Relaxed point defects in Pb (Fm-3m)

Each is one defect in a periodic cell, named by the atoms that it adds and removes. Nearby atoms may have rearranged, and its site needn't be the most stable one. Unless it was free, the lattice is the bulk crystal's, which may come from another functional.

One Pb vacancy (Pb47), relaxed in r2SCAN+rVV10:
47
Lattice="-4.9574 9.9147 4.9574 9.9147 -4.9574 4.9574 12.3934 4.9574 -2.4787" pbc="T T T"
Pb 12.399 2.542 -0.061
Pb 9.994 4.965 -0.063
Pb 7.448 2.487 -0.033
Pb 12.382 7.393 -0.043
Pb 2.427 0.009 2.414
Pb 4.959 2.485 2.447
Pb 7.46 4.951 2.442
Pb 4.957 -2.479 2.479
Pb 7.447 -0.005 2.471
Pb 12.378 0.014 2.47
Pb 17.353 0 2.476
Pb 19.855 2.432 2.482
Pb 9.953 2.509 2.455
Pb 14.864 2.494 2.455
Pb -2.479 4.957 2.479
Pb 2.452 4.952 2.46
Pb 12.409 4.976 2.467
Pb -0.005 7.444 2.504
Pb 4.968 7.427 2.5
Pb 9.914 7.423 2.484
Pb 2.496 9.926 2.491
Pb 7.455 9.922 2.495
Pb 12.401 9.91 2.501
Pb 5.028 12.449 2.476
Pb 4.95 0.005 4.935
Pb 9.895 -0.008 4.941
Pb 14.854 -0.011 4.945
Pb 12.383 2.488 4.937
Pb 17.356 2.471 4.932
Pb 12.323 -2.534 4.96
Pb 2.479 2.479 4.957
Pb 7.437 2.491 4.952
Pb 4.942 4.939 4.969
Pb 9.89 4.963 4.994
Pb 14.899 4.962 4.976
Pb 2.487 7.421 4.981
Pb 7.398 7.406 4.981
Pb 12.392 7.43 4.989
Pb -2.504 7.483 4.954
Pb -0.002 9.914 4.96
Pb 4.973 9.901 4.966
Pb 9.904 9.92 4.965
Pb 14.924 9.906 5.022
Pb 4.968 2.522 7.48
Pb 7.357 4.95 7.499
Pb 4.952 7.373 7.497
Pb 9.902 7.427 7.469
